Relaxed structures from a DFT study of these cases:
- (ethylcyclopentadienyl)(pyrrolyl)ruthenium adsorbed on amorphous Ta2O5 with 4.7 OH per nm²
- the reaction Ru(EtCp)(NC4H4) → RuC11H13N(H)* (in which the surface's O-H bond parts, with what it took from the surface in brackets; Ru(EtCp)(NC4H4) = (ethylcyclopentadienyl)(pyrrolyl)ruthenium) on amorphous Ta2O5 with 4.7 OH per nm²
- the reaction O-H* + Ru(EtCp)(NC4H4) → O-Ru(EtCp)* + pyrrole (Ru(EtCp)(NC4H4) = (ethylcyclopentadienyl)(pyrrolyl)ruthenium) on amorphous Ta2O5 with 4.7 OH per nm²
- the reaction O-H* + Ru(EtCp)(NC4H4) → O-Ru(NC4H4)* + EtCpH (Ru(EtCp)(NC4H4) = (ethylcyclopentadienyl)(pyrrolyl)ruthenium) on amorphous Ta2O5 with 4.7 OH per nm²

They can include metastable forms and reference structures, such as a clean host or a free molecule. Learned potentials proposed many of the starting structures, and made any amorphous part.

A slab (C7H20O66RuTa24), relaxed in r2SCAN+rVV10 with the first 49 atoms held:
118
Lattice="11.1278 0 0 -0.443 11.4116 0 0 0 35" pbc="T T F"
H 3.724 9.519 6
H 2.882 7.387 6.176
O 2.842 9.295 6.318
O 2.924 6.495 6.567
H 0.595 9.244 6.573
H 1.854 0.684 7.546
O 0.745 9.534 7.479
H 6.773 5.905 7.679
O 9.882 7.999 7.74
O 7.698 6.181 7.752
O 4.599 10.292 7.785
O 2.536 0.328 8.125
O 4.84 5.154 8.054
Ta 2.679 9.712 8.248
Ta 3.183 6.081 8.387
O 7.596 0.341 8.471
O 9.711 10.951 8.577
H 5.228 4.592 8.747
O 1.61 5.16 8.701
O 10.525 2.332 8.774
O 10.202 5.142 8.752
Ta 9.133 6.652 8.841
O 3.209 7.957 8.753
Ta 5.841 0.005 9.033
O 1.934 2.64 8.963
Ta 10.502 9.309 9.037
O 4.866 1.625 9.154
Ta 9.224 1.087 9.33
Ta 0.372 3.85 9.551
O 7.918 2.576 9.663
O 1.227 9.526 9.707
Ta 3.028 1.444 9.814
O 8.508 8.423 9.819
O 3.427 10.754 9.916
O -0.254 7.551 10.128
O 3.652 5.792 10.381
O 8.093 5.994 10.474
O 5.946 4.169 10.618
O 5.814 10.594 10.649
Ta 7.89 4.029 10.814
O 9.86 3.814 10.904
O 9.649 0.663 11.041
O 5.704 8.032 10.97
O 10.435 9.963 11.014
O 1.763 1.004 11.234
O 3.557 2.826 11.165
O 1.224 3.877 11.188
Ta 7.494 7.897 11.373
O 2.809 8.551 11.393
Ta 4.327 4.611 11.555
Ta 0.792 8.42 11.564
Ta 4.362 9.523 11.579
Ta -0.222 11.409 12.214
O -0.044 2.032 12.525
O 1.252 6.798 12.459
O 7.697 9.4 12.468
O 3.749 11.135 12.548
O 8.007 3.541 12.595
Ta 1.944 2.72 12.712
O 10.187 8.084 12.703
O 0.988 9.992 12.726
O 5.384 5.504 12.881
Ta 10.053 3.589 12.978
O 2.928 4.582 12.973
O 9.994 5.428 12.994
O 7.686 6.812 12.998
O 4.873 8.952 13.332
O 3.571 2.231 13.633
O 9.687 11.111 13.69
O 1.575 0.883 13.789
O 0.793 3.903 13.845
Ta 3.41 0.348 14.098
Ta 1.795 5.85 14.065
Ta 9.655 7.003 14.09
Ta 8.18 10.155 14.168
O 6.693 11.301 14.213
Ta 6.531 5.87 14.325
O 3.169 7.044 14.331
O 9.419 3.065 14.725
O 0.162 6.724 14.92
O 2.903 9.942 14.902
O 8.657 8.471 14.961
O 8.35 5.598 15.13
Ta 4.278 8.499 15.103
O 6.288 4.187 15.189
O 5.696 7.111 15.366
O 4.729 0.751 15.472
H 0.118 0.148 15.785
Ta 7.998 3.613 15.828
O 2.161 5.243 15.906
O 5.387 9.717 16.047
Ta 6.426 0.174 16.054
O 7.328 1.929 16.218
O 7.986 10.72 16.169
H 2.129 1.98 16.278
H 1.503 4.699 16.348
O 3.12 8.141 16.746
Ru 1.818 9.857 16.673
C 0.112 11.117 16.668
H 2.672 7.28 16.786
H 10.25 9.097 16.799
H 8.23 10.113 16.872
C -0.194 9.822 17.221
C 2.175 1.655 17.323
C 1.583 0.292 17.467
H 3.233 1.626 17.598
O 8.538 4.112 17.575
H 0.404 2.806 17.847
O 6.303 0.122 17.982
C 1.432 2.673 18.194
H 1.941 3.639 18.17
H 8.411 3.543 18.339
C 0.605 9.626 18.393
H 5.596 10.734 18.441
C 1.451 10.767 18.526
H 0.624 8.74 19.008
H 1.393 2.342 19.234
H 2.213 10.911 19.278

A slab (C4H15NO66RuTa24), relaxed in r2SCAN+rVV10 with the first 49 atoms held:
111
Lattice="11.1278 0 0 -0.443 11.4116 0 0 0 35" pbc="T T F"
H 3.724 9.519 6
H 2.882 7.387 6.176
O 2.842 9.295 6.318
O 2.924 6.495 6.567
H 0.595 9.244 6.573
H 1.854 0.684 7.546
O 0.745 9.534 7.479
H 6.773 5.905 7.679
O 9.882 7.999 7.74
O 7.698 6.181 7.752
O 4.599 10.292 7.785
O 2.536 0.328 8.125
O 4.84 5.154 8.054
Ta 2.679 9.712 8.248
Ta 3.183 6.081 8.387
O 7.596 0.341 8.471
O 9.711 10.951 8.577
H 5.228 4.592 8.747
O 1.61 5.16 8.701
O 10.525 2.332 8.774
O 10.202 5.142 8.752
Ta 9.133 6.652 8.841
O 3.209 7.957 8.753
Ta 5.841 0.005 9.033
O 1.934 2.64 8.963
Ta 10.502 9.309 9.037
O 4.866 1.625 9.154
Ta 9.224 1.087 9.33
Ta 0.372 3.85 9.551
O 7.918 2.576 9.663
O 1.227 9.526 9.707
Ta 3.028 1.444 9.814
O 8.508 8.423 9.819
O 3.427 10.754 9.916
O -0.254 7.551 10.128
O 3.652 5.792 10.381
O 8.093 5.994 10.474
O 5.946 4.169 10.618
O 5.814 10.594 10.649
Ta 7.89 4.029 10.814
O 9.86 3.814 10.904
O 9.649 0.663 11.041
O 5.704 8.032 10.97
O 10.435 9.963 11.014
O 1.763 1.004 11.234
O 3.557 2.826 11.165
O 1.224 3.877 11.188
Ta 7.494 7.897 11.373
O 2.809 8.551 11.393
Ta 0.81 8.427 11.537
Ta 4.329 4.615 11.552
Ta 4.379 9.51 11.613
Ta -0.211 11.402 12.223
O 1.211 6.741 12.374
O 7.676 9.42 12.45
O 3.764 11.198 12.516
O -0.037 2.031 12.56
O 8.006 3.5 12.584
Ta 1.956 2.71 12.712
O 10.19 8.083 12.67
O 0.977 9.971 12.735
O 2.925 4.583 12.948
O 5.366 5.532 12.888
Ta 10.033 3.583 12.984
O 9.931 5.421 13.045
O 7.691 6.815 13.006
O 4.816 8.99 13.346
O 3.571 2.271 13.688
O 9.676 11.143 13.688
O 1.624 0.865 13.768
O 0.793 3.923 13.837
Ta 1.73 5.833 13.989
Ta 3.473 0.364 14.086
Ta 9.653 7.05 14.075
Ta 8.149 10.211 14.139
O 3.069 7.131 14.175
O 6.656 11.355 14.238
Ta 6.479 5.962 14.329
O 9.402 3.16 14.752
O 0.175 6.727 14.889
O 8.632 8.522 14.874
O 2.859 10.043 14.999
Ta 3.953 8.511 15.131
O 6.306 4.274 15.216
O 8.327 5.793 15.271
O 5.615 7.214 15.284
O 4.803 0.74 15.494
O 2.315 5.282 15.808
Ta 7.982 3.657 15.886
Ta 6.504 0.271 16.112
O 5.387 9.631 16.126
O 7.914 10.633 16.172
H 1.887 4.552 16.261
O 7.362 1.95 16.357
H 6.076 9.027 16.435
H 2.938 6.836 16.708
O 3.262 7.76 16.74
H 10.58 8.526 16.77
H 8.162 9.916 16.817
Ru 8.772 6.36 17.331
O 8.525 4.37 17.473
C 9.968 8.079 17.537
N 8.66 8.47 17.736
O 6.255 0.053 17.999
H 5.363 10.743 18.442
C 10.357 7.087 18.502
H 0.195 6.608 18.555
C 8.189 7.69 18.797
H 7.176 7.807 19.152
C 9.225 6.866 19.335
H 9.137 6.167 20.151

A slab (C11H25NO66RuTa24), relaxed in r2SCAN+rVV10 with the first 49 atoms held:
128
Lattice="11.1278 0 0 -0.443 11.4116 0 0 0 35" pbc="T T F"
H 3.724 9.519 6
H 2.882 7.387 6.176
O 2.842 9.295 6.318
O 2.924 6.495 6.567
H 0.595 9.244 6.573
H 1.854 0.684 7.546
O 0.745 9.534 7.479
H 6.773 5.905 7.679
O 9.882 7.999 7.74
O 7.698 6.181 7.752
O 4.599 10.292 7.785
O 2.536 0.328 8.125
O 4.84 5.154 8.054
Ta 2.679 9.712 8.248
Ta 3.183 6.081 8.387
O 7.596 0.341 8.471
O 9.711 10.951 8.577
H 5.228 4.592 8.747
O 1.61 5.16 8.701
O 10.525 2.332 8.774
O 10.202 5.142 8.752
Ta 9.133 6.652 8.841
O 3.209 7.957 8.753
Ta 5.841 0.005 9.033
O 1.934 2.64 8.963
Ta 10.502 9.309 9.037
O 4.866 1.625 9.154
Ta 9.224 1.087 9.33
Ta 0.372 3.85 9.551
O 7.918 2.576 9.663
O 1.227 9.526 9.707
Ta 3.028 1.444 9.814
O 8.508 8.423 9.819
O 3.427 10.754 9.916
O -0.254 7.551 10.128
O 3.652 5.792 10.381
O 8.093 5.994 10.474
O 5.946 4.169 10.618
O 5.814 10.594 10.649
Ta 7.89 4.029 10.814
O 9.86 3.814 10.904
O 9.649 0.663 11.041
O 5.704 8.032 10.97
O 10.435 9.963 11.014
O 1.763 1.004 11.234
O 3.557 2.826 11.165
O 1.224 3.877 11.188
Ta 7.494 7.897 11.373
O 2.809 8.551 11.393
Ta 0.816 8.421 11.546
Ta 4.328 4.612 11.55
Ta 4.348 9.565 11.651
Ta -0.195 11.399 12.207
O 1.226 6.754 12.408
O -0.048 2.03 12.538
O 7.718 9.404 12.48
O 8.014 3.523 12.59
Ta 1.96 2.697 12.705
O 10.197 8.095 12.714
O 0.974 9.953 12.738
O 3.702 11.14 12.653
O 2.925 4.589 12.946
O 5.382 5.481 12.903
Ta 10.051 3.585 12.962
O 9.984 5.425 12.989
O 7.706 6.811 13.006
O 4.861 8.954 13.35
O 1.61 0.846 13.681
O 3.561 2.278 13.71
O 9.739 11.109 13.715
O 0.802 3.9 13.843
Ta 1.759 5.826 14.014
Ta 9.665 7.006 14.078
O 3.071 7.148 14.229
Ta 8.246 10.132 14.163
Ta 3.418 0.411 14.259
Ta 6.521 5.907 14.323
O 6.792 11.314 14.282
O 9.409 3.124 14.737
O 0.164 6.656 14.917
O 8.684 8.465 14.996
Ta 4.063 8.501 15.128
O 2.962 10.026 15.082
O 8.369 5.655 15.167
O 6.338 4.238 15.28
O 5.716 7.198 15.28
O 4.957 0.785 15.476
H 0.277 0.793 15.691
O 2.363 5.248 15.808
Ta 8.073 3.741 15.888
Ta 6.624 0.318 16.11
O 5.509 9.654 16.125
N 2.324 1.262 16.171
O 8.101 10.737 16.199
H 1.98 4.484 16.252
C 0.944 1.323 16.352
O 7.448 2.015 16.372
H 6.186 9.042 16.437
H 0.965 8.825 16.625
H 3.104 6.815 16.747
O 3.442 7.73 16.778
H 8.476 10.242 16.931
C 2.896 2.106 17.117
H 3.96 2.266 17.132
H 10.485 9.244 17.189
C 0.633 2.224 17.401
H -0.184 6.782 17.382
C 0.337 8.879 17.517
O 8.72 4.252 17.598
H 10.773 2.48 17.752
H 9.02 5.14 17.813
C 1.877 2.725 17.888
O 6.398 0.064 18.011
C 0.195 7.483 18.129
H 3.113 9.604 18.1
Ru 1.828 0.538 18.158
H 5.517 10.71 18.387
H 1.169 7.117 18.46
C 0.937 9.845 18.487
H 2.028 3.436 18.684
C 2.339 10.071 18.69
H 10.654 7.497 18.994
C 0.242 10.645 19.45
H 10.296 10.716 19.553
C 2.505 10.996 19.76
H 3.442 11.383 20.131
C 1.204 11.363 20.227
H 1.431 0.646 21.024

A slab (H12O66Ta24), relaxed in r2SCAN+rVV10 with the first 49 atoms held:
102
Lattice="11.1278 0 0 -0.443 11.4116 0 0 0 35" pbc="T T F"
H 3.724 9.519 6
H 2.882 7.387 6.176
O 2.842 9.295 6.318
O 2.924 6.495 6.567
H 0.595 9.244 6.573
H 1.854 0.684 7.546
O 0.745 9.534 7.479
H 6.773 5.905 7.679
O 9.882 7.999 7.74
O 7.698 6.181 7.752
O 4.599 10.292 7.785
O 2.536 0.328 8.125
O 4.84 5.154 8.054
Ta 2.679 9.712 8.248
Ta 3.183 6.081 8.387
O 7.596 0.341 8.471
O 9.711 10.951 8.577
H 5.228 4.592 8.747
O 1.61 5.16 8.701
O 10.525 2.332 8.774
O 10.202 5.142 8.752
Ta 9.133 6.652 8.841
O 3.209 7.957 8.753
Ta 5.841 0.005 9.033
O 1.934 2.64 8.963
Ta 10.502 9.309 9.037
O 4.866 1.625 9.154
Ta 9.224 1.087 9.33
Ta 0.372 3.85 9.551
O 7.918 2.576 9.663
O 1.227 9.526 9.707
Ta 3.028 1.444 9.814
O 8.508 8.423 9.819
O 3.427 10.754 9.916
O -0.254 7.551 10.128
O 3.652 5.792 10.381
O 8.093 5.994 10.474
O 5.946 4.169 10.618
O 5.814 10.594 10.649
Ta 7.89 4.029 10.814
O 9.86 3.814 10.904
O 9.649 0.663 11.041
O 5.704 8.032 10.97
O 10.435 9.963 11.014
O 1.763 1.004 11.234
O 3.557 2.826 11.165
O 1.224 3.877 11.188
Ta 7.494 7.897 11.373
O 2.809 8.551 11.393
Ta 0.819 8.413 11.547
Ta 4.325 4.612 11.551
Ta 4.375 9.522 11.608
Ta -0.199 11.398 12.212
O 1.229 6.726 12.371
O 7.72 9.408 12.463
O 3.765 11.228 12.502
O -0.049 2.026 12.56
O 8.001 3.508 12.584
Ta 1.941 2.725 12.715
O 1.005 9.981 12.715
O 10.239 8.097 12.751
O 2.918 4.61 12.945
O 5.375 5.516 12.889
Ta 10.036 3.589 12.976
O 9.939 5.435 13.002
O 7.703 6.837 13.009
O 4.827 9.032 13.342
O 3.553 2.317 13.715
O 9.717 11.103 13.697
O 1.632 0.877 13.757
O 0.774 3.933 13.811
Ta 1.738 5.847 14.023
Ta 3.48 0.394 14.075
Ta 9.661 7.011 14.1
O 2.969 7.284 14.196
Ta 8.21 10.156 14.159
O 6.727 11.315 14.239
Ta 6.479 5.972 14.327
O 9.392 3.179 14.752
O 0.169 6.619 14.944
O 8.659 8.483 14.97
O 2.89 10.117 15.034
Ta 3.972 8.565 15.132
O 8.325 5.696 15.169
O 5.622 7.261 15.246
O 6.269 4.319 15.289
O 4.846 0.812 15.451
O 2.497 5.166 15.695
H 3.135 4.454 15.788
Ta 8.019 3.796 15.874
Ta 6.54 0.354 16.057
O 5.423 9.719 16.125
O 7.372 2.054 16.237
O 8.014 10.758 16.171
H 6.072 9.114 16.504
H 3.048 6.912 16.818
O 3.374 7.825 16.784
H 8.406 10.3 16.919
O 8.538 4.254 17.627
O 6.375 0.182 17.965
H 8.604 3.665 18.382
H 5.49 10.878 18.425
